Relaxed structures: Fm-3m ScS(100) on I4/mcm CuAl2(101)

8 cells of ScS(100) on 5 of CuAl2(101), with [01-1] along [10-1]; the film is strained by +4.2% and +1.7% in the plane and −0.7% along its normal. The learned potential PET-MAD placed the film on the substrate, for up to three pairs of terminations. DFT then relaxed up to 6 Å on each side of the interface, with the rest of the substrate held and the rest of the film rigid, and the same atoms of each slab alone.

The interface (70 Al, 35 Cu, 40 S and 40 Sc atoms), relaxed in r2SCAN+rVV10:
185
Lattice="6.0455 4.721 0 -12.2395 9.442 0 0 0 38.4" pbc="T T F"
Al -2.728 3.752 6.927
Al 2.138 3.752 6.927
Al -6.415 8.473 6.927
Al -1.549 8.473 6.927
Al -5.235 13.194 6.927
Cu -6.78 6.087 7.122
Cu -1.914 6.087 7.122
Cu 2.953 6.087 7.122
Cu -10.466 10.808 7.122
Cu -5.6 10.808 7.122
Al -0.638 1.976 7.499
Al -4.325 6.697 7.499
Al 0.541 6.697 7.499
Al -8.011 11.418 7.499
Al -3.145 11.418 7.499
Al -5.58 4.458 8.688
Al -0.714 4.458 8.688
Al 4.152 4.458 8.688
Al -9.266 9.18 8.688
Al -4.4 9.18 8.688
Cu -3.172 5.085 9.043
Cu 1.694 5.085 9.043
Cu -11.725 9.806 9.043
Cu -6.858 9.806 9.043
Cu -1.992 9.806 9.043
Al -3.165 2.562 9.402
Al 1.701 2.562 9.402
Al -6.852 7.283 9.402
Al -1.986 7.283 9.402
Al -5.672 12.004 9.402
Al -0.789 1.953 10.554
Al -4.475 6.674 10.554
Al 0.391 6.674 10.554
Al -8.162 11.395 10.554
Al -3.296 11.395 10.554
Cu -4.398 4.157 10.917
Cu 0.468 4.157 10.917
Cu -8.085 8.878 10.917
Cu -3.219 8.878 10.917
Cu -6.905 13.599 10.917
Al -1.961 4.833 11.241
Al 2.905 4.833 11.241
Al -10.514 9.554 11.241
Al -5.648 9.554 11.241
Al -0.782 9.554 11.241
Al -3.171 2.533 12.427
Al 1.695 2.533 12.427
Al -6.858 7.254 12.427
Al -1.992 7.254 12.427
Al -5.679 11.975 12.427
Cu -0.738 3.224 12.767
Cu 4.128 3.224 12.767
Cu -9.291 7.944 12.767
Cu -4.425 7.944 12.767
Cu 0.441 7.944 12.767
Al -0.658 0.696 13.107
Al -4.345 5.417 13.107
Al 0.521 5.417 13.107
Al -8.031 10.138 13.107
Al -3.165 10.138 13.107
Al -1.985 4.83 14.258
Al 2.868 4.813 14.269
Al -10.554 9.543 14.282
Al -5.688 9.558 14.281
Al -0.814 9.558 14.261
Cu -1.931 2.285 14.595
Cu -5.592 7.032 14.62
Cu -0.738 7.023 14.624
Cu -9.3 11.728 14.614
Cu -4.421 11.739 14.626
Al 0.511 2.944 14.965
Al -8.036 7.71 14.971
Al -3.157 7.703 14.954
Al 1.687 7.679 14.957
Al -6.858 12.417 14.981
Al -0.669 0.664 16.128
Al -4.338 5.396 16.086
Al 0.511 5.367 16.095
Al -8.024 10.121 16.132
Al -3.145 10.118 16.116
Cu -6.788 6.078 16.45
Cu -1.905 6.077 16.47
Cu 2.931 6.075 16.46
Cu -10.476 10.776 16.504
Cu -5.604 10.786 16.505
Al -1.878 3.526 16.767
Al 2.986 3.536 16.811
Al -10.405 8.229 16.863
Al -5.594 8.269 16.89
Al -0.678 8.296 16.854
Al 1.695 7.682 17.923
Al 0.501 2.84 17.986
Al -3.201 7.626 17.986
Al -6.885 12.332 17.996
Al -8.005 7.57 18.079
Cu -3.166 5.133 18.308
Cu 1.66 5.124 18.319
Cu -11.75 9.801 18.411
Cu -6.869 9.847 18.435
Cu -1.947 9.797 18.392
Al 4.097 5.368 18.57
Al -5.545 5.679 18.588
Al -9.296 10.047 18.573
Al -4.379 10.146 18.554
Al -0.752 5.071 18.671
Sc -0.501 7.826 19.993
Sc -5.617 8.337 20.607
Sc -3.267 5.253 20.93
Sc -0.851 2.186 20.955
Sc 2.114 4.77 20.955
Sc -10.855 8.902 20.968
Sc -2.564 10.546 21.005
Sc -7.828 11.059 21.024
S -5.91 5.54 21.146
S 1.775 2.113 21.169
S 4.738 4.295 21.217
S -0.592 4.983 21.179
S 2.48 7.37 21.157
S -2.914 7.888 21.162
S -8.22 8.432 21.196
S -5.177 10.95 21.174
S -0.935 2.314 23.639
S -5.539 8.197 23.598
S -10.868 8.806 23.646
Sc 1.719 2.03 23.682
Sc 4.74 4.406 23.708
S 2.078 4.683 23.656
Sc -0.603 4.968 23.718
S -3.244 5.252 23.658
Sc -5.892 5.524 23.705
Sc 2.437 7.34 23.687
S -0.217 7.61 23.668
Sc -2.86 7.884 23.712
Sc -8.201 8.472 23.707
S -2.51 10.547 23.669
Sc -5.147 10.838 23.69
S -7.839 11.149 23.675
S 1.728 2.011 26.27
Sc -0.935 2.306 26.27
S 4.751 4.371 26.27
Sc 2.088 4.666 26.27
S -0.576 4.961 26.27
Sc -3.239 5.256 26.27
S -5.903 5.551 26.27
S 2.447 7.322 26.27
Sc -0.217 7.617 26.27
S -2.88 7.912 26.27
Sc -5.543 8.207 26.27
S -8.207 8.502 26.27
Sc -10.87 8.797 26.27
Sc -2.521 10.568 26.27
S -5.184 10.863 26.27
Sc -7.848 11.158 26.27
S -0.936 2.303 28.8
S 2.087 4.663 28.8
S -3.24 5.253 28.8
S -0.217 7.614 28.8
S -5.544 8.204 28.8
S -10.871 8.794 28.8
S -2.521 10.564 28.8
S -7.848 11.155 28.8
Sc 1.732 2.01 28.869
Sc 4.754 4.37 28.869
Sc -0.573 4.96 28.869
Sc -5.899 5.551 28.869
Sc 2.45 7.321 28.869
Sc -2.877 7.911 28.869
Sc -8.204 8.501 28.869
Sc -5.181 10.862 28.869
Sc -0.934 2.305 31.251
Sc 2.089 4.665 31.251
Sc -3.238 5.255 31.251
Sc -0.215 7.616 31.251
Sc -5.542 8.206 31.251
Sc -10.869 8.796 31.251
Sc -2.519 10.567 31.251
Sc -7.846 11.157 31.251
S 1.73 2.01 31.523
S 4.752 4.37 31.523
S -0.575 4.96 31.523
S -5.902 5.55 31.523
S 2.448 7.321 31.523
S -2.879 7.911 31.523
S -8.206 8.501 31.523
S -5.183 10.861 31.523

The strained slab of Fm-3m ScS(100) alone (40 S and 40 Sc atoms), relaxed in r2SCAN+rVV10:
80
Lattice="6.0455 4.721 0 -12.2395 9.442 0 0 0 24" pbc="T T F"
S 1.692 1.983 6.716
S 4.715 4.343 6.716
S -0.612 4.933 6.716
S -5.939 5.523 6.716
S 2.411 7.294 6.716
S -2.916 7.884 6.716
S -8.243 8.474 6.716
S -5.22 10.834 6.716
Sc -0.972 2.277 7.022
Sc 2.052 4.639 7.021
Sc -3.276 5.229 7.022
Sc -0.253 7.589 7.021
Sc -5.579 8.178 7.022
Sc -10.906 8.769 7.022
Sc -2.558 10.541 7.022
Sc -7.884 11.13 7.021
Sc 1.693 1.982 9.374
Sc 4.716 4.344 9.374
Sc -0.613 4.933 9.374
Sc -5.937 5.524 9.374
Sc 2.413 7.294 9.374
Sc -2.917 7.883 9.374
Sc -8.243 8.473 9.374
Sc -5.219 10.835 9.374
S -0.97 2.278 9.467
S 2.052 4.638 9.466
S -3.275 5.228 9.467
S -0.252 7.589 9.466
S -5.579 8.18 9.467
S -10.906 8.769 9.466
S -2.556 10.539 9.466
S -7.883 11.13 9.466
S 1.693 1.985 12.004
Sc -0.971 2.28 12.004
S 4.716 4.345 12.004
Sc 2.052 4.64 12.004
S -0.611 4.935 12.004
Sc -3.275 5.23 12.004
S -5.938 5.525 12.004
S 2.411 7.296 12.004
Sc -0.252 7.591 12.004
S -2.915 7.886 12.004
Sc -5.579 8.181 12.004
S -8.242 8.476 12.004
Sc -10.906 8.771 12.004
Sc -2.556 10.541 12.004
S -5.22 10.836 12.004
Sc -7.883 11.132 12.004
S -0.971 2.277 14.534
S 2.052 4.637 14.534
S -3.275 5.227 14.534
S -0.252 7.588 14.534
S -5.579 8.178 14.534
S -10.906 8.768 14.534
S -2.557 10.538 14.534
S -7.884 11.129 14.534
Sc 1.696 1.984 14.602
Sc 4.719 4.344 14.602
Sc -0.608 4.934 14.602
Sc -5.935 5.525 14.602
Sc 2.415 7.295 14.602
Sc -2.912 7.885 14.602
Sc -8.239 8.475 14.602
Sc -5.216 10.836 14.602
Sc -0.969 2.279 16.985
Sc 2.054 4.639 16.985
Sc -3.273 5.229 16.985
Sc -0.25 7.59 16.985
Sc -5.577 8.18 16.985
Sc -10.904 8.77 16.985
Sc -2.555 10.541 16.985
Sc -7.882 11.131 16.985
S 1.694 1.984 17.257
S 4.717 4.344 17.257
S -0.61 4.934 17.257
S -5.937 5.524 17.257
S 2.413 7.295 17.257
S -2.914 7.885 17.257
S -8.241 8.475 17.257
S -5.218 10.835 17.257
